Relaxed point defects in CaSrSiO4 (Pnma)

Each is one defect in a periodic cell, named by the atoms that it adds and removes. Nearby atoms may have rearranged, and its site needn't be the most stable one. Unless it was free, the lattice is the bulk crystal's, which may come from another functional.

One O vacancy (Ca16O63Si16Sr16, charge +2), loosely relaxed in r2SCAN:
111
Lattice="0 -7.0162 -10.171 0 7.0162 -10.171 11.7301 -7.0162 0" pbc="T T T"
O 7.678 -3.948 -19.293
Ca 5.88 -3.519 -17.798
Sr 2.623 -1.952 -17.847
Sr 9.061 -5.307 -17.625
O 9.967 -7.433 -16.78
O 0.512 -1.705 -16.693
O 6.798 -5.276 -16.472
O 0.958 1.817 -16.5
O 6.324 -1.743 -16.387
O 4.077 -3.082 -16.258
O 4.032 -0.447 -16.308
Si 4.838 -1.738 -15.662
Sr 3.307 -5.285 -15.354
Ca 11.695 -7.029 -15.199
Sr 8.432 -1.746 -15.183
Ca 11.676 -3.458 -15.079
Si 6.898 -5.269 -14.844
O 7.685 -3.947 -14.254
O 7.663 -6.587 -14.224
O 5.407 -5.254 -14.124
O 10.748 -8.767 -13.967
O 4.937 -1.718 -14.043
O 11.255 -5.277 -13.779
O 1.806 -3.967 -13.702
O 1.794 0.44 -13.749
O 1.783 3.07 -13.703
Si 1.045 -5.303 -13.123
Si 1.033 1.739 -13.089
Sr 2.605 -1.732 -12.876
Ca 5.872 -7.028 -12.709
Ca 5.915 -3.469 -12.744
Ca 5.903 0.018 -12.708
Sr 9.129 -5.275 -12.565
Si 10.677 -8.756 -12.344
Si 10.644 -1.747 -12.31
O 9.942 -10.095 -11.718
O 9.918 -7.461 -11.685
O 9.91 -3.07 -11.681
O 0.464 -1.743 -11.668
O 9.87 -0.431 -11.681
O 0.418 5.306 -11.611
O 0.977 -5.333 -11.477
O 0.957 1.734 -11.467
O 6.769 -5.253 -11.388
O 6.845 1.773 -11.394
O 6.35 -1.739 -11.279
O 6.305 -8.754 -11.235
O 4.083 -3.039 -11.242
O 4.083 -0.418 -11.219
O 4.02 -7.44 -11.143
Si 4.847 -1.728 -10.593
Si 4.8 -8.771 -10.549
Sr 3.396 -5.166 -10.463
Ca 0.015 -3.509 -10.36
Ca 11.558 0.022 -10.268
Sr 3.296 1.749 -10.3
Ca 11.728 -3.514 -10.185
Ca 0.007 -0.019 -10.18
Sr 8.444 -8.777 -10.045
Sr 8.412 -1.782 -10.011
Si 6.874 -5.268 -9.762
Si 6.912 1.758 -9.769
O 7.639 -6.589 -9.146
O 5.362 -5.263 -9.065
O 7.647 -3.962 -9.13
O 7.674 0.435 -9.14
O 5.411 1.758 -9.069
O 4.908 -1.756 -8.966
O 10.891 -8.902 -8.878
O 4.851 -8.783 -8.919
O 10.862 -1.685 -8.862
O 11.301 -12.283 -8.714
O 11.251 -5.276 -8.749
O 1.864 -3.999 -8.667
O 1.783 0.42 -8.654
O 1.786 3.047 -8.662
Si 1.014 1.734 -8.037
Si 0.766 -4.75 -7.815
Sr 2.635 -1.68 -7.752
Ca 5.854 -7.016 -7.637
Ca 5.857 -3.513 -7.619
Ca 5.857 -0.004 -7.639
Sr 9.15 -5.283 -7.504
Si 10.768 -8.864 -7.254
Si 10.74 -1.727 -7.234
O 9.984 -7.55 -6.664
O 10.051 -10.214 -6.634
O 9.983 -3.059 -6.646
O 0.529 -1.875 -6.522
O 0.945 1.751 -6.409
O 6.798 -5.264 -6.321
O 6.322 -1.755 -6.202
O 4.056 -3.069 -6.11
O 4.069 -0.436 -6.116
Si 4.83 -1.756 -5.483
Sr 3.334 -5.245 -5.137
Ca 11.728 -3.517 -5.08
Ca 0.018 -0.015 -5.121
Sr 8.434 -1.758 -4.999
Si 6.899 -5.254 -4.698
O 7.676 -6.576 -4.094
O 7.667 -3.936 -4.081
O 5.415 -5.254 -3.961
O 4.91 -1.75 -3.856
O 10.72 -8.731 -3.763
O 11.276 -5.293 -3.647
O 1.806 0.405 -3.584
Sr 2.577 -1.763 -2.647
Sr 9.127 -5.25 -2.478
Ca 5.874 -3.492 -2.529
O 4.048 -3.066 -1.024

One O vacancy (Ca16O63Si16Sr16, charge +1, atomic moments summing to 0.4 μB), loosely relaxed in r2SCAN:
111
Lattice="0 -7.0162 -10.171 0 7.0162 -10.171 11.7301 -7.0162 0" pbc="T T T"
O 7.673 -3.944 -19.304
Sr 2.598 -1.852 -17.878
Ca 5.883 -3.515 -17.795
Sr 9.132 -5.267 -17.654
O 9.95 -7.439 -16.772
O 0.489 -1.727 -16.692
O 6.818 -5.271 -16.476
O 0.96 1.771 -16.54
O 6.325 -1.747 -16.375
O 4.064 -3.073 -16.28
O 4.047 -0.44 -16.298
Si 4.832 -1.745 -15.664
Sr 3.296 -5.276 -15.367
Ca 11.715 -7.024 -15.219
Ca 11.705 -3.491 -15.209
Sr 8.439 -1.746 -15.158
Si 6.902 -5.266 -14.849
O 7.661 -6.585 -14.223
O 7.674 -3.946 -14.239
O 5.404 -5.256 -14.139
O 4.924 -1.735 -14.042
O 10.772 -8.779 -13.939
O 11.258 -5.263 -13.806
O 1.803 -3.952 -13.723
O 1.793 0.44 -13.736
O 1.786 3.076 -13.731
Si 1.037 -5.275 -13.118
Si 1.03 1.755 -13.106
Sr 2.588 -1.739 -12.852
Ca 5.865 -7.019 -12.711
Ca 5.896 -3.484 -12.734
Ca 5.883 0.015 -12.713
Sr 9.146 -5.275 -12.582
Si 10.695 -8.776 -12.312
Si 10.665 -1.767 -12.32
O 9.944 -10.101 -11.682
O 9.932 -7.462 -11.684
O 9.917 -3.081 -11.68
O 9.894 -0.444 -11.7
O 0.47 -1.76 -11.617
O 0.436 5.275 -11.615
O 0.961 -5.293 -11.482
O 0.95 1.753 -11.481
O 6.793 -5.255 -11.393
O 6.831 1.766 -11.392
O 6.313 -8.759 -11.254
O 6.341 -1.74 -11.281
O 4.036 -7.446 -11.169
O 4.082 -3.051 -11.229
O 4.077 -0.423 -11.211
Si 4.81 -8.769 -10.56
Si 4.84 -1.737 -10.586
Sr 3.356 -5.193 -10.409
Ca 11.612 0.009 -10.257
Sr 3.291 1.75 -10.296
Ca 0.007 -3.507 -10.213
Ca 0.004 -0.007 -10.173
Ca 0.001 3.507 -10.175
Sr 8.447 -8.77 -10.045
Sr 8.426 -1.769 -10.032
Si 6.884 -5.262 -9.767
Si 6.91 1.756 -9.766
O 7.649 -6.579 -9.145
O 5.378 -5.262 -9.066
O 7.65 -3.949 -9.137
O 7.675 0.438 -9.14
O 5.409 1.757 -9.064
O 4.906 -1.753 -8.959
O 4.873 -8.778 -8.931
O 10.814 -8.811 -8.859
O 10.82 -1.713 -8.859
O 11.305 -12.322 -8.736
O 11.263 -5.265 -8.741
O 1.867 -4.016 -8.685
O 1.795 0.429 -8.652
O 1.799 3.062 -8.653
Si 1.011 -5.197 -7.973
Si 1.028 1.744 -8.031
Sr 2.585 -1.735 -7.745
Ca 5.86 -7.013 -7.632
Ca 5.852 -3.51 -7.626
Ca 5.863 -0.001 -7.633
Sr 9.153 -5.265 -7.505
Si 10.713 -8.792 -7.233
Si 10.719 -1.734 -7.231
O 9.948 -10.11 -6.606
O 9.945 -7.47 -6.627
O 9.956 -3.059 -6.625
O 0.477 -1.78 -6.515
O 0.951 1.756 -6.404
O 6.803 -5.257 -6.313
O 6.326 -1.755 -6.199
O 4.06 -3.069 -6.11
O 4.065 -0.439 -6.119
Si 4.831 -1.754 -5.486
Sr 3.305 -5.253 -5.168
Ca 11.726 -7.018 -5.097
Ca 11.728 -3.511 -5.084
Sr 8.441 -1.752 -4.98
Si 6.896 -5.252 -4.688
O 7.665 -6.571 -4.073
O 7.662 -3.933 -4.067
O 5.405 -5.252 -3.966
O 4.912 -1.748 -3.859
O 10.75 -8.77 -3.771
O 11.268 -5.268 -3.646
O 1.798 0.427 -3.575
Sr 2.571 -1.76 -2.662
Sr 9.138 -5.25 -2.451
Ca 5.866 -3.496 -2.533
O 4.053 -3.067 -1.025

One Sr vacancy (Ca16O64Si16Sr15, charge -2), relaxed in r2SCAN:
111
Lattice="0 -7.0162 -10.171 0 7.0162 -10.171 11.7301 -7.0162 0" pbc="T T T"
O 7.685 -3.947 -19.329
Sr 2.591 -1.723 -17.907
Ca 5.901 -3.513 -17.816
Sr 9.221 -5.26 -17.651
O 9.928 -7.47 -16.768
O 0.473 -1.771 -16.695
O 0.607 1.755 -16.668
O 6.866 -5.262 -16.471
O 6.362 -1.788 -16.361
O 4.131 -3.173 -16.308
O 4.051 -0.568 -16.332
Si 4.84 -1.82 -15.681
Sr 3.297 -5.262 -15.376
Ca 11.727 -10.521 -15.252
Ca 0.116 0.028 -15.256
Sr 8.464 -1.766 -15.128
Si 6.918 -5.261 -14.844
O 7.675 -6.576 -14.205
O 7.674 -3.945 -14.205
O 5.417 -5.261 -14.144
O 4.923 -1.826 -14.049
O 10.783 -8.774 -13.939
O 11.231 -5.261 -13.831
O 1.8 -3.94 -13.751
O 1.69 0.38 -13.592
O 1.69 3.128 -13.591
Si 1.046 -5.261 -13.125
Si 0.997 1.754 -13.076
Sr 2.582 -1.719 -12.867
Ca 5.814 0.012 -12.792
Ca 5.871 -7.005 -12.702
Ca 5.868 -3.515 -12.704
Sr 9.177 -5.261 -12.588
Si 10.697 -8.764 -12.316
Si 10.697 -1.759 -12.314
O 9.923 -10.078 -11.691
O 9.926 -7.454 -11.681
O 9.926 -3.068 -11.679
O 9.923 -0.445 -11.69
O 0.462 -1.758 -11.605
O 0.463 5.267 -11.604
O 0.978 -5.262 -11.502
O 6.81 -5.261 -11.365
O 0.865 1.753 -11.433
O 6.825 1.754 -11.41
O 6.334 -8.778 -11.302
O 6.332 -1.745 -11.302
O 4.073 -7.446 -11.188
O 4.073 -3.077 -11.186
O 4.067 -0.441 -11.205
Si 4.843 -8.771 -10.58
Si 4.841 -1.752 -10.58
Sr 3.273 1.755 -10.329
Ca 11.721 -10.513 -10.202
Sr 3.269 -5.261 -10.249
Ca 0 -0.003 -10.165
Ca 0.002 3.509 -10.167
Sr 8.429 -8.762 -10.042
Sr 8.425 -1.761 -10.043
Si 6.918 1.755 -9.787
Si 6.884 -5.261 -9.734
O 7.685 0.44 -9.156
O 7.646 -6.582 -9.117
O 7.646 -3.94 -9.118
O 5.413 1.755 -9.088
O 4.937 -8.77 -8.956
O 5.384 -5.261 -9.04
O 4.935 -1.751 -8.956
O 11.2 -12.278 -8.887
O 10.768 -8.764 -8.846
O 10.769 -1.761 -8.846
O 1.725 -6.578 -8.665
O 11.271 -5.261 -8.723
O 1.725 -3.947 -8.665
O 1.806 0.436 -8.658
O 1.806 3.075 -8.659
Si 0.93 -5.263 -8.068
Si 1.046 1.755 -8.032
Sr 2.588 -1.783 -7.735
Ca 5.899 0.007 -7.645
Ca 5.783 -6.973 -7.527
Sr 9.153 -5.261 -7.501
Ca 5.785 -3.55 -7.526
Si 10.7 -8.764 -7.217
Si 10.701 -1.759 -7.217
O 9.927 -10.069 -6.596
O 9.946 -7.437 -6.594
O 9.946 -3.084 -6.594
O 0.472 -1.736 -6.524
O 0.961 1.756 -6.405
O 6.901 -5.263 -6.308
O 4.052 -2.938 -6.158
O 6.362 -1.719 -6.189
O 4.131 -0.333 -6.137
Si 4.841 -1.686 -5.508
Ca 11.728 -7.018 -5.081
Ca 0.116 -3.533 -5.084
Sr 8.463 -1.741 -4.957
Si 6.938 -5.262 -4.678
O 7.725 -6.585 -4.064
O 7.724 -3.938 -4.065
O 5.477 -5.261 -3.97
O 4.926 -1.677 -3.876
O 10.783 -8.765 -3.766
O 11.27 -5.261 -3.645
O 1.801 0.433 -3.578
Sr 2.583 -1.79 -2.698
Ca 5.813 -3.517 -2.619
Sr 9.149 -5.261 -2.41
O 4.067 -3.065 -1.031
Ca 11.721 -7.027 -0.031

One Sr vacancy (Ca16O64Si16Sr15, charge -1, atomic moments summing to 0.9 μB), loosely relaxed in r2SCAN:
111
Lattice="0 -7.0162 -10.171 0 7.0162 -10.171 11.7301 -7.0162 0" pbc="T T T"
O 7.683 -3.946 -19.333
Sr 2.585 -1.725 -17.919
Ca 5.905 -3.509 -17.818
Sr 9.217 -5.261 -17.669
O 9.927 -7.469 -16.771
O 0.47 -1.771 -16.7
O 0.61 1.755 -16.67
O 6.858 -5.262 -16.475
O 6.356 -1.78 -16.354
O 4.122 -3.155 -16.302
O 4.039 -0.567 -16.305
Si 4.849 -1.821 -15.662
Sr 3.297 -5.262 -15.38
Ca 0.083 0.025 -15.296
Sr 8.463 -1.764 -15.124
Si 6.913 -5.261 -14.848
O 7.673 -6.576 -14.209
O 7.671 -3.946 -14.21
O 5.412 -5.261 -14.146
O 4.923 -1.822 -14.036
O 10.799 -8.752 -13.946
O 11.241 -5.261 -13.821
O 1.803 -3.942 -13.755
O 1.715 0.405 -13.605
O 1.715 3.104 -13.604
Si 1.043 -5.261 -13.128
Si 0.982 1.755 -13.062
Sr 2.601 -1.763 -12.847
Ca 5.826 0.008 -12.774
Ca 5.877 -7.002 -12.694
Ca 5.875 -3.52 -12.696
Sr 9.147 -5.26 -12.575
Si 10.705 -8.75 -12.323
Si 10.705 -1.771 -12.322
O 9.935 -10.068 -11.706
O 9.938 -7.44 -11.687
O 9.937 -3.081 -11.685
O 9.935 -0.454 -11.706
O 0.474 -1.737 -11.617
O 0.474 5.246 -11.616
O 0.982 -5.261 -11.505
O 6.81 -5.261 -11.364
O 0.883 1.753 -11.435
O 6.815 1.754 -11.412
O 6.33 -8.779 -11.295
O 6.329 -1.744 -11.296
O 4.07 -7.444 -11.186
O 4.069 -3.079 -11.185
O 4.065 -0.441 -11.203
Si 4.839 -8.768 -10.575
Si 4.838 -1.754 -10.575
Sr 3.292 1.754 -10.296
Ca 11.723 -10.511 -10.21
Sr 3.273 -5.261 -10.232
Sr 8.433 -8.761 -10.051
Ca 11.721 -7.024 -10.147
Ca 11.722 -3.502 -10.149
Sr 8.432 -1.761 -10.051
Si 6.917 1.754 -9.788
Si 6.884 -5.261 -9.734
O 7.683 0.439 -9.16
O 7.643 -6.584 -9.116
O 7.643 -3.938 -9.117
O 5.418 1.755 -9.079
O 5.385 -5.261 -9.037
O 4.927 -1.754 -8.95
O 11.203 -12.278 -8.892
O 4.928 -8.768 -8.95
O 10.769 -8.764 -8.851
O 10.77 -1.761 -8.851
O 1.724 -6.582 -8.663
O 11.272 -5.261 -8.72
O 1.724 -3.942 -8.663
O 1.805 0.434 -8.654
O 1.805 3.076 -8.655
Si 0.931 -5.262 -8.074
Si 1.046 1.755 -8.029
Sr 2.581 -1.782 -7.751
Ca 5.905 0.002 -7.647
Ca 5.79 -6.977 -7.541
Sr 9.148 -5.261 -7.505
Ca 5.792 -3.547 -7.541
Si 10.696 -8.762 -7.223
Si 10.696 -1.761 -7.222
O 9.926 -10.07 -6.6
O 9.943 -7.439 -6.596
O 9.942 -3.083 -6.594
O 0.47 -1.736 -6.529
O 0.963 1.755 -6.403
O 6.892 -5.263 -6.31
O 6.355 -1.728 -6.183
O 4.038 -2.943 -6.13
O 4.121 -0.355 -6.133
Si 4.849 -1.686 -5.489
Ca 11.724 -7.016 -5.084
Ca 0.083 -3.531 -5.125
Ca 11.724 -3.507 -5.084
Sr 8.462 -1.742 -4.954
Si 6.94 -5.261 -4.683
O 7.713 -6.583 -4.06
O 7.713 -3.939 -4.062
O 5.465 -5.261 -3.982
O 4.925 -1.682 -3.863
O 10.799 -8.786 -3.774
O 11.269 -5.261 -3.648
O 1.803 0.436 -3.583
Sr 2.602 -1.743 -2.676
Ca 5.827 -3.515 -2.603
Sr 9.148 -5.261 -2.403
O 4.066 -3.065 -1.029
Ca 11.722 -7.028 -0.039

One Ca vacancy (Ca15O64Si16Sr16, charge -2), loosely relaxed in r2SCAN:
111
Lattice="0 -7.0162 -10.171 0 7.0162 -10.171 11.7301 -7.0162 0" pbc="T T T"
O 7.663 -3.947 -19.33
Sr 2.54 -1.718 -17.931
Ca 5.902 -3.501 -17.796
Sr 9.225 -5.301 -17.74
O 9.872 -7.502 -16.743
O 0.41 -1.781 -16.719
O 6.823 -5.268 -16.476
O 0.93 1.793 -16.515
O 6.357 -1.748 -16.364
O 4.106 -3.078 -16.312
O 4.089 -0.454 -16.264
Si 4.857 -1.77 -15.659
Sr 3.305 -5.255 -15.451
Ca 11.728 -7.024 -15.288
Sr 8.472 -1.742 -15.083
Si 6.898 -5.261 -14.85
O 7.655 -6.578 -14.216
O 5.394 -5.26 -14.153
O 7.658 -3.946 -14.221
O 4.935 -1.783 -14.032
O 10.79 -8.764 -13.917
O 1.852 -3.899 -13.922
O 11.278 -5.282 -13.826
O 1.804 0.412 -13.755
O 1.827 3.053 -13.748
Si 1.13 -5.186 -13.161
Si 1.051 1.741 -13.127
Sr 2.56 -1.793 -12.821
Ca 5.846 -7.013 -12.719
Ca 5.862 -3.523 -12.691
Ca 5.882 -0.016 -12.721
Sr 9.177 -5.258 -12.586
Si 10.666 -1.756 -12.355
Si 10.704 -8.781 -12.291
O 9.678 -0.535 -11.94
O 9.92 -10.091 -11.68
O 9.927 -7.462 -11.673
O 9.937 -3.114 -11.718
O 0.419 5.261 -11.685
O 1.176 -5 -11.576
O 0.464 -1.764 -11.582
O 0.976 1.738 -11.5
O 6.827 -5.282 -11.397
O 6.792 1.752 -11.396
O 6.341 -8.782 -11.296
O 6.329 -1.757 -11.278
O 4.091 -7.46 -11.199
O 4.073 -3.076 -11.189
O 4.07 -0.437 -11.207
Si 4.848 -8.776 -10.576
Si 4.833 -1.755 -10.577
Sr 3.279 1.755 -10.308
Sr 3.226 -5.303 -10.243
Ca 0.006 -3.626 -10.172
Ca 11.727 -3.393 -10.177
Ca 0.002 -0.002 -10.174
Sr 8.511 -1.716 -10.102
Sr 8.455 -8.775 -10.038
Si 6.901 -5.264 -9.769
Si 6.886 1.756 -9.771
O 7.66 -3.942 -9.158
O 7.664 -6.583 -9.14
O 5.405 -5.262 -9.068
O 7.642 0.438 -9.149
O 5.392 1.762 -9.052
O 4.941 -8.773 -8.951
O 4.908 -1.737 -8.949
O 10.759 -8.756 -8.846
O 11.269 -5.255 -8.767
O 10.561 -2.017 -8.773
O 11.318 -12.283 -8.665
O 1.805 0.443 -8.674
O 1.813 3.073 -8.666
O 1.794 -3.906 -8.628
O 2.06 -6.482 -8.402
Si 1.029 1.763 -8.056
Si 1.067 -5.264 -7.988
Sr 2.557 -1.76 -7.762
Ca 5.871 -3.497 -7.656
Ca 5.849 -7.003 -7.626
Ca 5.888 -0.005 -7.627
Sr 9.173 -5.227 -7.528
Si 10.684 -8.759 -7.219
Si 10.604 -1.833 -7.187
O 9.908 -10.074 -6.601
O 9.93 -7.431 -6.592
O 0.457 -1.737 -6.52
O 9.882 -3.12 -6.43
O 0.942 1.744 -6.431
O 6.799 -5.237 -6.315
O 6.339 -1.76 -6.194
O 4.076 -3.074 -6.125
O 4.079 -0.443 -6.131
Si 4.835 -1.759 -5.497
Sr 3.261 -5.28 -5.268
Ca 0 -3.507 -5.086
Ca 0.006 0.003 -5.057
Ca 0.001 3.506 -5.087
Sr 8.432 -1.765 -4.897
Si 6.876 -5.25 -4.688
O 7.644 -6.566 -4.082
O 5.375 -5.272 -3.983
O 7.628 -3.941 -4.036
O 4.913 -1.752 -3.871
O 10.797 -8.809 -3.829
O 11.323 -5.239 -3.625
O 1.862 0.482 -3.604
Ca 5.832 -3.521 -2.551
Sr 2.508 -1.72 -2.612
Sr 9.193 -5.299 -2.414
O 4.07 -3.073 -1.019

One Ca vacancy (Ca15O64Si16Sr16, charge -1, atomic moments summing to 0.9 μB), loosely relaxed in r2SCAN:
111
Lattice="0 -7.0162 -10.171 0 7.0162 -10.171 11.7301 -7.0162 0" pbc="T T T"
O 7.668 -3.951 -19.324
Sr 2.554 -1.758 -17.923
Ca 5.892 -3.5 -17.803
Sr 9.18 -5.311 -17.714
O 9.879 -7.497 -16.75
O 0.417 -1.773 -16.722
O 6.826 -5.263 -16.479
O 0.939 1.78 -16.521
O 6.347 -1.746 -16.372
O 4.095 -3.072 -16.313
O 4.076 -0.445 -16.271
Si 4.848 -1.761 -15.665
Sr 3.308 -5.254 -15.441
Ca 11.719 -7.032 -15.27
Sr 8.453 -1.746 -15.127
Si 6.902 -5.257 -14.852
O 7.66 -6.575 -14.22
O 5.4 -5.26 -14.155
O 7.665 -3.941 -14.226
O 4.93 -1.775 -14.038
O 10.788 -8.764 -13.92
O 1.846 -3.905 -13.91
O 11.266 -5.271 -13.824
O 1.797 0.429 -13.743
O 1.804 3.074 -13.731
Si 1.121 -5.192 -13.157
Si 1.036 1.752 -13.117
Sr 2.568 -1.785 -12.826
Ca 5.856 -7.015 -12.719
Ca 5.864 -3.517 -12.701
Ca 5.883 -0.016 -12.717
Sr 9.16 -5.278 -12.59
Si 10.662 -1.752 -12.366
Si 10.703 -8.776 -12.295
O 9.71 -0.519 -11.903
O 9.925 -10.09 -11.683
O 9.929 -7.46 -11.675
O 9.947 -3.098 -11.728
O 0.411 5.285 -11.678
O 1.165 -5.014 -11.568
O 0.465 -1.763 -11.588
O 0.954 1.757 -11.491
O 6.824 -5.276 -11.398
O 6.804 1.751 -11.396
O 6.341 -8.783 -11.29
O 6.333 -1.759 -11.278
O 4.09 -7.455 -11.205
O 4.074 -3.078 -11.191
O 4.073 -0.439 -11.206
Si 4.845 -8.774 -10.578
Si 4.835 -1.757 -10.577
Sr 3.251 -5.3 -10.288
Sr 3.281 1.754 -10.309
Ca 0.003 -3.612 -10.206
Ca 0.002 -0.002 -10.174
Sr 8.483 -1.718 -10.058
Ca 0 3.609 -10.141
Sr 8.452 -8.773 -10.039
Si 6.9 -5.262 -9.77
Si 6.889 1.754 -9.771
O 7.66 -3.94 -9.156
O 7.662 -6.58 -9.141
O 5.402 -5.26 -9.07
O 7.643 0.435 -9.143
O 5.393 1.763 -9.057
O 4.93 -8.771 -8.952
O 10.78 -8.775 -8.856
O 4.911 -1.744 -8.949
O 11.268 -5.256 -8.76
O 10.569 -2.006 -8.779
O 11.323 -12.305 -8.67
O 1.805 0.441 -8.672
O 1.808 3.071 -8.665
O 1.785 -3.92 -8.619
O 2.028 -6.497 -8.438
Si 1.031 1.757 -8.053
Si 1.071 -5.267 -7.981
Sr 2.573 -1.741 -7.756
Ca 5.85 -7.004 -7.631
Ca 5.87 -3.502 -7.646
Ca 5.878 -0.004 -7.628
Sr 9.166 -5.235 -7.519
Si 10.698 -8.771 -7.23
Si 10.613 -1.828 -7.19
O 9.929 -10.093 -6.616
O 9.937 -7.448 -6.604
O 0.467 -1.748 -6.522
O 9.888 -3.115 -6.437
O 0.945 1.744 -6.428
O 6.805 -5.246 -6.309
O 6.333 -1.76 -6.192
O 4.069 -3.079 -6.121
O 4.074 -0.445 -6.127
Si 4.831 -1.762 -5.495
Sr 3.28 -5.274 -5.222
Ca 0.001 -3.509 -5.087
Ca 0.014 0.013 -5.077
Ca 0.002 3.506 -5.088
Sr 8.425 -1.766 -4.905
Si 6.886 -5.26 -4.683
O 7.658 -6.576 -4.076
O 5.387 -5.275 -3.977
O 7.639 -3.949 -4.034
O 4.907 -1.756 -3.868
O 10.791 -8.797 -3.824
O 11.316 -5.246 -3.624
O 1.854 0.476 -3.597
Sr 2.553 -1.71 -2.634
Ca 5.842 -3.52 -2.545
Sr 9.179 -5.262 -2.423
O 4.066 -3.069 -1.024

One Si vacancy (Ca16O64Si15Sr16, charge -4), loosely relaxed in r2SCAN:
111
Lattice="0 -7.0162 -10.171 0 7.0162 -10.171 11.7301 -7.0162 0" pbc="T T T"
O 7.551 -3.931 -19.296
Sr 9.326 -5.263 -17.917
Sr 2.555 -1.719 -17.926
Ca 5.873 -3.497 -17.76
O 9.899 -7.465 -16.807
O 0.431 -1.795 -16.68
O 6.822 -5.263 -16.484
O 6.347 -1.742 -16.33
O 4.09 -0.44 -16.268
O 0.966 1.756 -16.284
O 4.114 -3.093 -16.241
Si 4.84 -1.754 -15.634
Sr 3.289 -5.263 -15.41
Ca 0.059 0.075 -15.307
Ca 0.056 3.434 -15.304
Ca 11.685 -10.503 -15.21
Sr 8.453 -1.749 -15.098
Si 6.916 -5.262 -14.867
O 7.677 -6.578 -14.236
O 5.418 -5.263 -14.154
O 7.676 -3.946 -14.237
O 10.729 -8.686 -13.959
O 4.916 -1.754 -14.009
O 1.801 -3.942 -13.819
O 11.306 -5.263 -13.716
O 1.862 0.42 -13.619
O 1.862 3.086 -13.619
Si 1.06 -5.263 -13.155
Si 1.082 1.753 -13.049
Ca 5.902 -7.006 -12.702
Ca 5.902 -3.52 -12.702
Sr 2.57 -1.82 -12.694
Ca 5.866 0.007 -12.714
Sr 9.178 -5.263 -12.608
Si 10.644 -8.69 -12.333
Si 10.642 -1.837 -12.333
O 9.8 -9.956 -11.77
O 9.8 -0.569 -11.771
O 9.931 -7.366 -11.653
O 9.93 -3.16 -11.651
O 0.405 -1.732 -11.657
O 0.405 5.238 -11.659
O 1.048 -5.263 -11.56
O 6.87 -5.263 -11.37
O 0.994 1.752 -11.412
O 6.402 -8.795 -11.306
O 4.217 -7.425 -11.252
O 4.216 -3.099 -11.251
O 6.402 -1.731 -11.306
O 6.708 1.753 -11.344
O 4.11 -0.459 -11.144
Si 4.909 -8.739 -10.57
Si 4.909 -1.785 -10.57
Sr 3.287 1.754 -10.292
Ca 0.021 -6.956 -10.149
Sr 3.127 -5.262 -10.084
Ca 0.022 -3.57 -10.147
Ca 0.039 -0.044 -10.147
Ca 0.041 3.548 -10.149
Sr 8.461 -8.804 -10.021
Sr 8.461 -1.721 -10.021
O 10.339 -12.278 -9.813
Si 6.915 -5.262 -9.743
Si 6.805 1.753 -9.719
O 1.961 -7.149 -9.24
O 1.96 -3.382 -9.233
O 7.68 -6.581 -9.116
O 7.68 -3.943 -9.116
O 7.551 0.421 -9.125
O 5.429 -5.262 -9.025
O 5.318 1.753 -8.98
O 5.037 -8.745 -8.947
O 5.037 -1.777 -8.947
O 10.711 -8.693 -8.83
O 10.712 -1.835 -8.831
O 11.27 -5.263 -8.733
O 1.811 0.445 -8.631
O 1.811 3.059 -8.632
Si 1.031 1.752 -8.017
Sr 2.554 -1.793 -7.754
Ca 5.871 -7.008 -7.599
Ca 5.871 -3.516 -7.6
Ca 5.874 -0.011 -7.588
Sr 9.172 -5.263 -7.499
Si 10.669 -8.749 -7.21
Si 10.669 -1.778 -7.21
O 9.899 -10.078 -6.635
O 9.896 -7.44 -6.551
O 9.896 -3.086 -6.551
O 0.431 -1.716 -6.508
O 0.914 1.752 -6.391
O 6.881 -5.262 -6.271
O 6.347 -1.768 -6.16
O 4.09 -3.071 -6.096
O 4.114 -0.417 -6.072
Si 4.839 -1.756 -5.464
Sr 3.184 -5.263 -5.259
Ca 11.684 -7.04 -5.039
Sr 8.453 -1.76 -4.926
Si 6.939 -5.262 -4.633
O 7.672 -6.591 -4.011
O 5.415 -5.263 -3.977
O 7.672 -3.933 -4.012
O 10.727 -8.858 -3.788
O 4.916 -1.754 -3.839
O 11.257 -5.263 -3.621
O 1.801 0.432 -3.648
Ca 5.865 -3.517 -2.543
Sr 2.57 -1.689 -2.524
Sr 9.257 -5.263 -2.021
O 4.109 -3.049 -0.972
